Relaxed structures from a DFT study of LiTaO3 (R3c); LiNbO3-type structure, in tension along [2-1-10]

They can include metastable forms, forms that only their symmetry keeps from distorting, and reference structures, such as a clean host or a free molecule. Many lattices were held, and may come from another functional.

The crystal (LiTaO3), relaxed in r2SCAN with its tensile strain held at 1% and its other strains free:
{"group": "Cc", "cell": {"a": 8.886, "b": 5.187, "c": 5.458, "beta": 122.8}, "sites": [["Li", "4a", 0.4706, 0.2503, 0.1633], ["O", "4a", 0.0128, 0.1269, 0.3044], ["O", "4a", 0.2087, 0.4313, 0.804], ["O", "4a", 0.332, 0.0537, 0.3031], ["Ta", "4a", 0.2549, 0.2508, 0.5122]]}

The crystal (LiTaO3), relaxed in r2SCAN with its tensile strain held at 2.5% and its other strains free:
{"group": "Cc", "cell": {"a": 8.875, "b": 5.264, "c": 5.436, "beta": 122.77}, "sites": [["Li", "4a", 0.4711, 0.2506, 0.1649], ["O", "4a", 0.0127, 0.1308, 0.3054], ["O", "4a", 0.2096, 0.4334, 0.8046], ["O", "4a", 0.3298, 0.0532, 0.3006], ["Ta", "4a", 0.2559, 0.2519, 0.5116]]}

The crystal (LiTaO3), relaxed in r2SCAN with its tensile strain held at 5% and its other strains free:
{"group": "Cc", "cell": {"a": 8.865, "b": 5.393, "c": 5.403, "beta": 122.74}, "sites": [["Li", "4a", 0.4724, 0.2505, 0.1674], ["O", "4a", 0.0123, 0.1378, 0.308], ["O", "4a", 0.2113, 0.4373, 0.8051], ["O", "4a", 0.3258, 0.0532, 0.2962], ["Ta", "4a", 0.2573, 0.2538, 0.5103]]}

The crystal (LiTaO3), relaxed in r2SCAN with its tensile strain held at 7.5% and its other strains free:
{"group": "Cc", "cell": {"a": 8.857, "b": 5.521, "c": 5.385, "beta": 122.73}, "sites": [["Li", "4a", 0.4707, 0.2386, 0.1629], ["O", "4a", 0.0126, 0.1474, 0.3136], ["O", "4a", 0.2136, 0.4416, 0.8065], ["O", "4a", 0.3233, 0.0531, 0.2954], ["Ta", "4a", 0.2588, 0.2563, 0.5085]]}

The crystal (LiTaO3), relaxed in r2SCAN with its tensile strain held at 10% and its other strains free:
{"group": "Cc", "cell": {"a": 8.871, "b": 5.649, "c": 5.379, "beta": 122.66}, "sites": [["Li", "4a", 0.4676, 0.2069, 0.1488], ["O", "4a", 0.0132, 0.164, 0.3227], ["O", "4a", 0.218, 0.4467, 0.8089], ["O", "4a", 0.3203, 0.0515, 0.2979], ["Ta", "4a", 0.26, 0.2595, 0.5088]]}

The crystal (LiTaO3), relaxed in r2SCAN with its tensile strain held at 8.75% and its other strains free:
{"group": "Cc", "cell": {"a": 8.867, "b": 5.585, "c": 5.383, "beta": 122.68}, "sites": [["Li", "4a", 0.469, 0.2198, 0.1546], ["O", "4a", 0.013, 0.1564, 0.3184], ["O", "4a", 0.2159, 0.4443, 0.8077], ["O", "4a", 0.3218, 0.0514, 0.2973], ["Ta", "4a", 0.2594, 0.2579, 0.509]]}

The crystal (LiTaO3), relaxed in r2SCAN with its tensile strain held at 12.5% and its other strains free:
{"group": "Cc", "cell": {"a": 8.871, "b": 5.778, "c": 5.375, "beta": 122.7}, "sites": [["Li", "4a", 0.0307, 0.1829, 0.8531], ["O", "4a", 0.1829, 0.0536, 0.7031], ["O", "4a", 0.2806, 0.454, 0.1937], ["O", "4a", 0.4874, 0.1766, 0.6702], ["Ta", "4a", 0.2395, 0.2619, 0.4929]]}

The crystal (LiTaO3), relaxed in r2SCAN with its tensile strain held at 15% and its other strains free:
{"group": "Cc", "cell": {"a": 8.862, "b": 5.906, "c": 5.372, "beta": 122.77}, "sites": [["Li", "4a", 0.0291, 0.1643, 0.8536], ["O", "4a", 0.1852, 0.0574, 0.704], ["O", "4a", 0.2794, 0.4615, 0.1972], ["O", "4a", 0.4881, 0.1868, 0.6633], ["Ta", "4a", 0.2392, 0.264, 0.4949]]}

The crystal (LiTaO3), relaxed in r2SCAN with its tensile strain held at 8.12% and its other strains free:
{"group": "Cc", "cell": {"a": 8.864, "b": 5.553, "c": 5.384, "beta": 122.73}, "sites": [["Li", "4a", 0.4694, 0.2297, 0.1583], ["O", "4a", 0.0129, 0.1515, 0.3157], ["O", "4a", 0.2148, 0.443, 0.8069], ["O", "4a", 0.3227, 0.0515, 0.2971], ["Ta", "4a", 0.2591, 0.257, 0.509]]}

The crystal (LiTaO3), relaxed in PBEsol with its tensile strain held at 1% and its other strains free:
{"group": "Cc", "cell": {"a": 8.897, "b": 5.194, "c": 5.453, "beta": 122.87}, "sites": [["Li", "4a", 0.4713, 0.2503, 0.1649], ["O", "4a", 0.0125, 0.1282, 0.3036], ["O", "4a", 0.209, 0.4317, 0.8033], ["O", "4a", 0.331, 0.053, 0.3021], ["Ta", "4a", 0.2552, 0.2508, 0.5131]]}

The crystal (LiTaO3), relaxed in PBEsol with its tensile strain held at 2.5% and its other strains free:
{"group": "Cc", "cell": {"a": 8.884, "b": 5.271, "c": 5.43, "beta": 122.84}, "sites": [["Li", "4a", 0.472, 0.2508, 0.1672], ["O", "4a", 0.0123, 0.1315, 0.3044], ["O", "4a", 0.2097, 0.4339, 0.8033], ["O", "4a", 0.3288, 0.0523, 0.2996], ["Ta", "4a", 0.2562, 0.2519, 0.5125]]}

The crystal (LiTaO3), relaxed in PBEsol with its tensile strain held at 5% and its other strains free:
{"group": "Cc", "cell": {"a": 8.874, "b": 5.4, "c": 5.395, "beta": 122.78}, "sites": [["Li", "4a", 0.4726, 0.2489, 0.1685], ["O", "4a", 0.0122, 0.1388, 0.3075], ["O", "4a", 0.2116, 0.4381, 0.8037], ["O", "4a", 0.325, 0.0515, 0.296], ["Ta", "4a", 0.2576, 0.2538, 0.5113]]}

The crystal (LiTaO3), relaxed in PBEsol with its tensile strain held at 7.5% and its other strains free:
{"group": "Cc", "cell": {"a": 8.874, "b": 5.528, "c": 5.379, "beta": 122.75}, "sites": [["Li", "4a", 0.4699, 0.2343, 0.1596], ["O", "4a", 0.0128, 0.1499, 0.3142], ["O", "4a", 0.215, 0.4423, 0.8064], ["O", "4a", 0.3222, 0.0499, 0.2964], ["Ta", "4a", 0.2592, 0.2562, 0.5104]]}

The crystal (LiTaO3), relaxed in PBEsol with its tensile strain held at 6.25% and its other strains free:
{"group": "Cc", "cell": {"a": 8.868, "b": 5.464, "c": 5.383, "beta": 122.75}, "sites": [["Li", "4a", 0.4718, 0.2434, 0.1658], ["O", "4a", 0.0124, 0.1435, 0.3104], ["O", "4a", 0.2129, 0.4401, 0.8047], ["O", "4a", 0.3236, 0.0511, 0.2954], ["Ta", "4a", 0.2584, 0.2549, 0.5107]]}

The crystal (LiTaO3), relaxed in PBEsol with its tensile strain held at 10% and its other strains free:
{"group": "Cc", "cell": {"a": 8.884, "b": 5.657, "c": 5.369, "beta": 122.64}, "sites": [["Li", "4a", 0.0319, 0.2019, 0.8492], ["O", "4a", 0.1813, 0.05, 0.7039], ["O", "4a", 0.2811, 0.4477, 0.192], ["O", "4a", 0.4869, 0.1667, 0.6775], ["Ta", "4a", 0.2399, 0.2592, 0.4904]]}

The crystal (LiTaO3), relaxed in PBEsol with its tensile strain held at 12.5% and its other strains free:
{"group": "Cc", "cell": {"a": 8.89, "b": 5.785, "c": 5.361, "beta": 122.73}, "sites": [["Li", "4a", 0.028, 0.1764, 0.8502], ["O", "4a", 0.1849, 0.0509, 0.7044], ["O", "4a", 0.2805, 0.4573, 0.1976], ["O", "4a", 0.488, 0.1789, 0.6694], ["Ta", "4a", 0.2396, 0.2608, 0.4914]]}

The crystal (LiTaO3), relaxed in PBEsol with its tensile strain held at 8.73% and its other strains free:
{"group": "Cc", "cell": {"a": 8.876, "b": 5.591, "c": 5.374, "beta": 122.71}, "sites": [["Li", "4a", 0.4694, 0.2168, 0.155], ["O", "4a", 0.0129, 0.1579, 0.3185], ["O", "4a", 0.2164, 0.445, 0.8067], ["O", "4a", 0.3207, 0.0496, 0.2968], ["Ta", "4a", 0.2597, 0.2578, 0.51]]}

The crystal (LiTaO3), relaxed in RPBE with its tensile strain held at 1% and its other strains free:
{"group": "Cc", "cell": {"a": 9.077, "b": 5.3, "c": 5.566, "beta": 122.94}, "sites": [["Li", "4a", 0.4707, 0.2501, 0.163], ["O", "4a", 0.014, 0.1351, 0.3057], ["O", "4a", 0.2123, 0.4363, 0.8055], ["O", "4a", 0.3278, 0.0524, 0.3036], ["Ta", "4a", 0.2542, 0.2511, 0.5092]]}

The crystal (LiTaO3), relaxed in RPBE with its tensile strain held at 2.5% and its other strains free:
{"group": "Cc", "cell": {"a": 9.059, "b": 5.378, "c": 5.551, "beta": 122.96}, "sites": [["Li", "4a", 0.4709, 0.2501, 0.163], ["O", "4a", 0.0136, 0.1392, 0.3078], ["O", "4a", 0.2132, 0.4384, 0.8063], ["O", "4a", 0.3257, 0.0529, 0.3014], ["Ta", "4a", 0.2557, 0.2528, 0.5085]]}

The crystal (LiTaO3), relaxed in RPBE with its tensile strain held at 5% and its other strains free:
{"group": "Cc", "cell": {"a": 9.047, "b": 5.51, "c": 5.537, "beta": 122.98}, "sites": [["Li", "4a", 0.4692, 0.2393, 0.1571], ["O", "4a", 0.0135, 0.1496, 0.3132], ["O", "4a", 0.2159, 0.4422, 0.8088], ["O", "4a", 0.3225, 0.0529, 0.3], ["Ta", "4a", 0.2579, 0.2557, 0.5079]]}

The crystal (LiTaO3), relaxed in RPBE with its tensile strain held at 7.5% and its other strains free:
{"group": "Cc", "cell": {"a": 9.043, "b": 5.641, "c": 5.541, "beta": 122.94}, "sites": [["Li", "4a", 0.4653, 0.2111, 0.1445], ["O", "4a", 0.0141, 0.1658, 0.3217], ["O", "4a", 0.2202, 0.4459, 0.8121], ["O", "4a", 0.3198, 0.0541, 0.3011], ["Ta", "4a", 0.2597, 0.2599, 0.5076]]}

The crystal (LiTaO3), relaxed in RPBE with its tensile strain held at 6.25% and its other strains free:
{"group": "Cc", "cell": {"a": 9.043, "b": 5.575, "c": 5.538, "beta": 122.97}, "sites": [["Li", "4a", 0.4672, 0.2254, 0.1506], ["O", "4a", 0.0138, 0.1572, 0.3175], ["O", "4a", 0.2178, 0.4441, 0.8104], ["O", "4a", 0.3213, 0.053, 0.3009], ["Ta", "4a", 0.2588, 0.2577, 0.5077]]}

The crystal (LiTaO3), relaxed in RPBE with its tensile strain held at 10% and its other strains free:
{"group": "Cc", "cell": {"a": 9.033, "b": 5.772, "c": 5.547, "beta": 122.98}, "sites": [["Li", "4a", 0.4656, 0.1868, 0.1397], ["O", "4a", 0.0137, 0.1789, 0.3285], ["O", "4a", 0.2222, 0.4508, 0.8124], ["O", "4a", 0.317, 0.0576, 0.3006], ["Ta", "4a", 0.2605, 0.2636, 0.5058]]}

The crystal (LiTaO3), relaxed in RPBE with its tensile strain held at 12.5% and its other strains free:
{"group": "Cc", "cell": {"a": 9.015, "b": 5.903, "c": 5.549, "beta": 123.03}, "sites": [["Li", "4a", 0.0333, 0.1685, 0.862], ["O", "4a", 0.185, 0.0622, 0.6997], ["O", "4a", 0.2766, 0.4566, 0.19], ["O", "4a", 0.4871, 0.189, 0.6654], ["Ta", "4a", 0.2389, 0.2668, 0.4958]]}

The crystal (LiTaO3), relaxed in RPBE with its tensile strain held at 6.85% and its other strains free:
{"group": "Cc", "cell": {"a": 9.043, "b": 5.607, "c": 5.539, "beta": 122.97}, "sites": [["Li", "4a", 0.4667, 0.218, 0.1479], ["O", "4a", 0.0139, 0.1611, 0.3193], ["O", "4a", 0.2186, 0.4451, 0.8109], ["O", "4a", 0.3206, 0.0532, 0.3013], ["Ta", "4a", 0.2592, 0.2587, 0.5076]]}

The crystal (LiTaO3), relaxed in RPBE with its tensile strain held at 5.63% and its other strains free:
{"group": "Cc", "cell": {"a": 9.044, "b": 5.543, "c": 5.537, "beta": 122.98}, "sites": [["Li", "4a", 0.4681, 0.233, 0.1538], ["O", "4a", 0.0137, 0.1532, 0.3153], ["O", "4a", 0.2168, 0.4431, 0.8096], ["O", "4a", 0.322, 0.0529, 0.3005], ["Ta", "4a", 0.2584, 0.2566, 0.5078]]}
